Relaxed structures: I41/amd Sn(110) on Cmmm Nb5B6(010)

4 cells of Sn(110) on 5 of Nb5B6(010), with [001] along [100]; the film is strained by −0.1% and −1.1% in the plane and +0.5% along its normal. The learned potential PET-MAD placed the film on the substrate, for up to three pairs of terminations. DFT then relaxed up to 6 Å on each side of the interface, with the rest of the substrate held and the rest of the film rigid, and the same atoms of each slab alone.

The interface (B60Nb50Sn24), relaxed in r2SCAN+rVV10:
134
Lattice="3.1517 0 0 0 16.4961 0 0 0 48" pbc="T T F"
Nb 1.574 -0.001 7.161
Nb 1.574 3.298 7.161
Nb 1.574 6.598 7.161
Nb 1.574 9.897 7.161
Nb 1.574 13.196 7.161
B 3.15 1.646 7.865
B 3.15 4.945 7.865
B 3.15 8.244 7.865
B 3.15 11.543 7.865
B 3.15 14.842 7.865
B 1.573 1.648 8.806
B 1.573 4.947 8.806
B 1.573 8.246 8.806
B 1.573 11.546 8.806
B 1.573 14.845 8.806
Nb 3.148 -0.001 9.706
Nb 3.148 3.298 9.706
Nb 3.148 6.597 9.706
Nb 3.148 9.896 9.706
Nb 3.148 13.196 9.706
B 1.573 1.649 10.606
B 1.573 4.948 10.606
B 1.573 8.247 10.606
B 1.573 11.546 10.606
B 1.573 14.846 10.606
B 3.15 1.65 11.559
B 3.15 4.949 11.559
B 3.15 8.248 11.559
B 3.15 11.548 11.559
B 3.15 14.847 11.559
Nb 1.576 0 12.293
Nb 1.576 3.299 12.293
Nb 1.576 6.598 12.293
Nb 1.576 9.898 12.293
Nb 1.576 13.197 12.293
Nb 0 1.65 14.114
Nb 0 4.949 14.114
Nb 0 8.248 14.114
Nb 0 11.547 14.114
Nb 0 14.847 14.114
B 1.576 0 14.864
B 1.576 3.299 14.864
B 1.576 6.598 14.864
B 1.576 9.898 14.864
B 1.576 13.197 14.864
B 0 0 15.9
B 0 3.299 15.9
B 0 6.598 15.9
B 0 9.898 15.9
B 0 13.197 15.9
Nb 1.576 1.65 16.65
Nb 1.576 4.949 16.65
Nb 1.576 8.248 16.65
Nb 1.576 11.547 16.65
Nb 1.576 14.847 16.65
Nb 0 0 18.472
Nb 0 3.299 18.472
Nb 0 6.598 18.472
Nb 0 9.898 18.472
Nb 0 13.197 18.472
B 1.576 1.65 19.209
B 1.576 4.949 19.209
B 1.576 8.248 19.209
B 1.576 11.547 19.209
B 1.576 14.847 19.209
B 0 1.65 20.17
B 0 4.949 20.17
B 0 8.248 20.17
B 0 11.547 20.17
B 0 14.847 20.17
Nb 1.576 0 21.072
Nb 1.576 3.299 21.072
Nb 1.576 6.598 21.072
Nb 1.576 9.898 21.072
Nb 1.576 13.197 21.072
B 0 1.65 21.973
B 0 4.949 21.973
B 0 8.248 21.973
B 0 11.547 21.973
B 0 14.847 21.973
B 1.576 1.65 22.934
B 1.576 4.949 22.934
B 1.576 8.248 22.934
B 1.576 11.547 22.934
B 1.576 14.847 22.934
Nb 0 0.001 23.664
Nb 0 3.301 23.669
Nb 3.151 6.598 23.663
Nb 0 9.899 23.666
Nb 0 13.197 23.666
Nb 1.576 1.655 25.515
Nb 1.574 4.95 25.513
Nb 1.574 8.249 25.503
Nb 1.575 11.549 25.508
Nb 1.576 14.848 25.503
B 0.001 0.004 26.3
B 3.151 3.306 26.306
B 3.149 6.596 26.293
B 3.15 9.894 26.298
B 0 13.206 26.294
B 1.577 -0.001 27.209
B 1.576 3.309 27.247
B 1.572 6.602 27.21
B 1.574 9.893 27.217
B 1.576 13.206 27.221
Nb 0.003 1.665 28.081
Nb 3.144 4.954 28.094
Nb 3.149 8.233 28.069
Nb 3.151 11.556 28.06
Nb 0.001 14.854 28.075
Sn 1.583 0.208 30.025
Sn 1.584 9.845 30.04
Sn 1.552 6.448 30.078
Sn 1.56 13.233 30.128
Sn 0.081 3.312 30.561
Sn 1.551 11.311 32.589
Sn 1.747 15.56 32.671
Sn 1.48 6.619 33.005
Sn 0.193 3.804 33.5
Sn 0.482 0.978 34.593
Sn 1.282 9.124 34.634
Sn 1.885 13.437 34.742
Sn 1.652 3.013 36.701
Sn 0.076 7.137 36.701
Sn 1.652 11.261 36.701
Sn 0.076 15.385 36.701
Sn 2.441 0.952 38.833
Sn 0.865 5.076 38.833
Sn 2.441 9.2 38.833
Sn 0.865 13.324 38.833
Sn 0.087 3.008 40.826
Sn 1.663 7.132 40.826
Sn 0.087 11.256 40.826
Sn 1.663 15.38 40.826

The strained slab of I41/amd Sn(110) alone (Sn24), relaxed in r2SCAN+rVV10:
24
Lattice="3.1517 0 0 0 16.4961 0 0 0 24" pbc="T T F"
Sn 3.041 0.662 6.837
Sn 1.464 4.787 6.832
Sn 3.041 8.91 6.834
Sn 1.462 13.032 6.836
Sn 3.115 2.884 8.811
Sn 1.545 7.008 8.813
Sn 3.116 11.13 8.815
Sn 1.546 15.256 8.815
Sn 1.283 0.878 10.947
Sn 2.859 5.001 10.947
Sn 1.289 9.125 10.948
Sn 2.858 13.25 10.948
Sn 1.627 3.055 13.023
Sn 0.051 7.179 13.023
Sn 1.627 11.303 13.023
Sn 0.051 15.427 13.023
Sn 2.416 0.994 15.155
Sn 0.84 5.118 15.155
Sn 2.416 9.242 15.155
Sn 0.84 13.366 15.155
Sn 0.062 3.05 17.148
Sn 1.638 7.174 17.148
Sn 0.062 11.298 17.148
Sn 1.638 15.422 17.148

The interface (B60Nb50Sn24), relaxed in r2SCAN+rVV10:
134
Lattice="3.1517 0 0 0 16.4961 0 0 0 48" pbc="T T F"
Nb 3.15 1.648 7.179
Nb 3.15 4.947 7.179
Nb 3.15 8.247 7.179
Nb 3.15 11.546 7.179
Nb 3.15 14.845 7.179
B 1.574 3.294 7.917
B 1.574 6.593 7.917
B 1.574 9.893 7.917
B 1.574 13.192 7.917
B 1.574 16.491 7.917
B 3.151 3.297 8.9
B 3.151 6.597 8.9
B 3.151 9.896 8.9
B 3.151 13.195 8.9
B 3.151 16.494 8.9
Nb 1.577 1.647 9.657
Nb 1.577 4.946 9.657
Nb 1.577 8.245 9.657
Nb 1.577 11.545 9.657
Nb 1.577 14.844 9.657
Nb 0 0.001 11.482
Nb 0 3.3 11.482
Nb 0 6.599 11.482
Nb 0 9.898 11.482
Nb 0 13.198 11.482
B 1.576 1.65 12.213
B 1.576 4.949 12.213
B 1.576 8.248 12.213
B 1.576 11.547 12.213
B 1.576 14.847 12.213
B 0 1.65 13.173
B 0 4.949 13.173
B 0 8.248 13.173
B 0 11.547 13.173
B 0 14.847 13.173
Nb 1.576 0 14.075
Nb 1.576 3.299 14.075
Nb 1.576 6.598 14.075
Nb 1.576 9.898 14.075
Nb 1.576 13.197 14.075
B 0 1.65 14.977
B 0 4.949 14.977
B 0 8.248 14.977
B 0 11.547 14.977
B 0 14.847 14.977
B 1.576 1.65 15.938
B 1.576 4.949 15.938
B 1.576 8.248 15.938
B 1.576 11.547 15.938
B 1.576 14.847 15.938
Nb 0 0 16.675
Nb 0 3.299 16.675
Nb 0 6.598 16.675
Nb 0 9.898 16.675
Nb 0 13.197 16.675
Nb 1.576 1.65 18.497
Nb 1.576 4.949 18.497
Nb 1.576 8.248 18.497
Nb 1.576 11.547 18.497
Nb 1.576 14.847 18.497
B 0 0 19.247
B 0 3.299 19.247
B 0 6.598 19.247
B 0 9.898 19.247
B 0 13.197 19.247
B 1.576 0 20.282
B 1.576 3.299 20.282
B 1.576 6.598 20.282
B 1.576 9.898 20.282
B 1.576 13.197 20.282
Nb 0 1.65 21.032
Nb 0 4.949 21.032
Nb 0 8.248 21.032
Nb 0 11.547 21.032
Nb 0 14.847 21.032
Nb 1.576 0 22.854
Nb 1.576 3.299 22.854
Nb 1.576 6.598 22.854
Nb 1.576 9.898 22.854
Nb 1.576 13.197 22.854
B 0 1.649 23.605
B 0 4.948 23.604
B 0 8.248 23.602
B 0 11.548 23.604
B 0 14.847 23.605
B 1.576 1.65 24.561
B 1.576 4.947 24.559
B 1.576 8.248 24.556
B 1.576 11.549 24.559
B 1.576 14.846 24.561
Nb 0 0 25.462
Nb 0 3.298 25.459
Nb 0 6.601 25.462
Nb 0 9.895 25.462
Nb 0 13.198 25.459
B 1.575 1.657 26.395
B 1.577 4.955 26.395
B 1.576 8.248 26.385
B 1.575 11.541 26.396
B 1.576 14.839 26.395
B 3.151 1.657 27.278
B 0.001 4.948 27.264
B 0.001 8.248 27.285
B 3.151 11.549 27.264
B 0 14.839 27.278
Nb 1.576 -0.001 28.082
Nb 1.575 3.312 28.097
Nb 1.579 6.618 28.093
Nb 1.574 9.878 28.093
Nb 1.576 13.184 28.098
Sn 3.135 1.688 30.133
Sn 0.006 5.158 30.068
Sn 3.146 11.336 30.068
Sn 0.014 14.806 30.137
Sn 1.606 8.248 30.69
Sn 3.145 0.009 32.647
Sn 0.165 4.356 32.843
Sn 3.009 12.164 32.837
Sn 1.95 6.299 34.676
Sn 1.232 10.22 34.672
Sn 0.413 2.136 34.775
Sn 2.766 14.377 34.778
Sn 0.016 0.009 36.76
Sn 1.592 4.133 36.76
Sn 0.016 8.258 36.76
Sn 1.592 12.382 36.76
Sn 2.381 2.072 38.892
Sn 0.805 6.196 38.892
Sn 2.381 10.32 38.892
Sn 0.805 14.444 38.892
Sn 1.603 0.004 40.885
Sn 0.027 4.128 40.885
Sn 1.603 8.252 40.885
Sn 0.027 12.377 40.885
